Relaxed surfaces of Ru3Ti (Pm-3m)

Miller indices refer to the conventional cell with roughly a = 3.8 Å. A slab's termination, or an adsorbate's site, needn't be the most stable one. Unless it was free, the lattice is the bulk crystal's, which may come from another functional.

A (111) slab (21 Ru and 7 Ti atoms), relaxed in r2SCAN:
28
Lattice="5.4098 0 0 2.7049 4.6851 0 0 0 27.9513" pbc="T T F"
Ru 1.342 0.775 7.409
Ru 4.068 0.775 7.409
Ru 2.705 3.136 7.409
Ti 5.41 3.123 7.495
Ru 5.41 1.539 9.519
Ru 4.038 3.916 9.519
Ru 6.782 3.916 9.519
Ti 2.705 1.562 9.587
Ti 0 0 11.778
Ru 4.059 2.343 11.775
Ru 6.761 2.343 11.775
Ru 5.41 4.684 11.775
Ru 1.352 0.781 13.976
Ru 4.057 0.781 13.976
Ru 2.705 3.123 13.976
Ti 5.41 3.123 13.976
Ti 2.705 1.562 16.173
Ru 5.41 1.563 16.176
Ru 4.059 3.903 16.176
Ru 6.761 3.903 16.176
Ti 0 0 18.364
Ru 2.705 0.023 18.433
Ru 1.372 2.331 18.433
Ru 4.038 2.331 18.433
Ru 1.363 0.787 20.542
Ru 4.047 0.787 20.542
Ru 2.705 3.111 20.542
Ti 5.41 3.123 20.456

A (110) slab (18 Ru and 6 Ti atoms), relaxed in r2SCAN with the first 8 atoms held:
24
Lattice="3.8253 0 0 0 5.4098 0 0 0 29.577" pbc="T T F"
Ru 0 0 12.76
Ti 0 2.705 12.76
Ru 1.913 1.352 14.112
Ru 1.913 4.057 14.112
Ti 0 0 15.465
Ru 0 2.705 15.465
Ru 1.913 1.352 16.817
Ru 1.913 4.057 16.817
Ru 0 0 7.474
Ti 0 2.705 7.594
Ru 1.913 1.335 8.673
Ru 1.913 4.075 8.673
Ti 0 0 10.016
Ru 0 2.705 10.067
Ru 1.913 1.348 11.379
Ru 1.913 4.062 11.379
Ru 0 0 18.149
Ti 0 2.705 18.226
Ru 1.913 1.382 19.569
Ru 1.913 4.028 19.569
Ti 0 0 20.723
Ru 0 2.705 21.184
Ru 1.913 1.292 22.096
Ru 1.913 4.118 22.096

A (221) slab (54 Ru and 18 Ti atoms), relaxed in r2SCAN:
72
Lattice="5.4098 0 0 0 16.2295 0 0 0 26.176" pbc="T T F"
Ru 1.402 1.212 7.42
Ru 4.008 1.212 7.42
Ru 0 15.374 8.052
Ru 2.705 6.939 8.174
Ti 0 7.31 8.235
Ti 2.705 15.254 8.169
Ru 1.28 4.94 8.73
Ru 4.13 4.94 8.73
Ru 1.308 13.067 8.707
Ru 4.102 13.067 8.707
Ru 0 2.651 8.93
Ti 2.705 2.665 9.344
Ru 2.705 10.909 9.26
Ti 0 10.724 9.419
Ru 1.42 8.575 9.837
Ru 3.99 8.575 9.837
Ru 1.337 0.473 9.866
Ru 4.073 0.473 9.866
Ru 0 6.357 10.529
Ru 2.705 14.408 10.528
Ti 2.705 6.302 10.639
Ti 0 14.457 10.578
Ru 1.334 4.051 11.136
Ru 4.076 4.051 11.136
Ru 1.365 12.174 11.138
Ru 4.045 12.174 11.138
Ti 0 1.827 11.762
Ru 2.705 1.803 11.829
Ru 0 9.876 11.798
Ti 2.705 9.971 11.837
Ru 1.358 7.697 12.441
Ru 4.052 7.697 12.441
Ru 1.341 15.797 12.466
Ru 4.069 15.797 12.466
Ti 0 5.41 13.088
Ru 2.705 5.41 13.088
Ru 0 13.525 13.088
Ti 2.705 13.525 13.088
Ru 1.358 3.122 13.735
Ru 4.052 3.122 13.735
Ru 1.341 11.252 13.71
Ru 4.069 11.252 13.71
Ti 2.705 0.848 14.339
Ru 2.705 9.017 14.347
Ru 0 0.943 14.378
Ti 0 8.992 14.414
Ru 1.334 6.769 15.04
Ru 4.076 6.769 15.04
Ru 1.365 14.875 15.038
Ru 4.045 14.875 15.038
Ti 2.705 4.517 15.537
Ru 0 4.463 15.647
Ti 0 12.593 15.598
Ru 2.705 12.641 15.648
Ru 1.42 2.245 16.339
Ru 3.99 2.245 16.339
Ru 1.337 10.346 16.31
Ru 4.073 10.346 16.31
Ti 0 0.096 16.757
Ti 2.705 8.155 16.832
Ru 2.705 16.141 16.916
Ru 0 8.168 17.246
Ru 1.28 5.88 17.446
Ru 4.13 5.88 17.446
Ru 1.308 13.982 17.469
Ru 4.102 13.982 17.469
Ti 0 3.51 17.941
Ru 2.705 3.881 18.002
Ti 2.705 11.795 18.007
Ru 0 11.676 18.124
Ru 1.402 9.608 18.756
Ru 4.008 9.608 18.756

A (211) slab (42 Ru and 14 Ti atoms), relaxed in r2SCAN:
56
Lattice="5.4098 0 0 0 13.2513 0 0 0 25.6318" pbc="T T F"
Ru 1.286 13.125 7.558
Ru 4.124 13.125 7.558
Ru 2.705 2.039 8.214
Ru 2.705 9.187 8.22
Ti 0 2.132 8.307
Ti 0 8.573 8.38
Ru 1.439 4.361 8.886
Ru 3.971 4.361 8.886
Ru 1.239 11.094 8.873
Ru 4.171 11.094 8.873
Ru 0 6.404 9.575
Ti 2.705 6.798 9.625
Ru 0 0.075 9.82
Ti 2.705 0.054 9.83
Ru 1.332 8.824 10.445
Ru 4.078 8.824 10.445
Ru 1.367 2.268 10.462
Ru 4.043 2.268 10.462
Ru 2.705 4.496 11.111
Ru 2.705 11.036 11.2
Ti 0 4.42 11.306
Ti 0 11.061 11.381
Ru 1.351 6.647 11.96
Ru 4.059 6.647 11.96
Ru 1.377 13.241 12.104
Ru 4.033 13.241 12.104
Ru 0 2.209 12.816
Ti 2.705 2.209 12.816
Ru 0 8.834 12.816
Ti 2.705 8.834 12.816
Ru 1.377 4.427 13.527
Ru 4.033 4.427 13.527
Ru 1.351 11.022 13.671
Ru 4.059 11.022 13.671
Ti 0 6.608 14.25
Ti 0 13.249 14.325
Ru 2.705 6.632 14.432
Ru 2.705 13.173 14.521
Ru 1.367 2.149 15.17
Ru 4.043 2.149 15.17
Ru 1.332 8.845 15.187
Ru 4.078 8.845 15.187
Ru 0 4.342 15.812
Ti 2.705 4.363 15.802
Ti 2.705 10.871 16.007
Ru 0 11.265 16.057
Ru 1.439 0.056 16.746
Ru 3.971 0.056 16.746
Ru 1.239 6.574 16.759
Ru 4.171 6.574 16.759
Ti 0 2.285 17.325
Ti 0 9.095 17.252
Ru 2.705 2.378 17.417
Ru 2.705 8.481 17.412
Ru 1.286 4.544 18.074
Ru 4.124 4.544 18.074
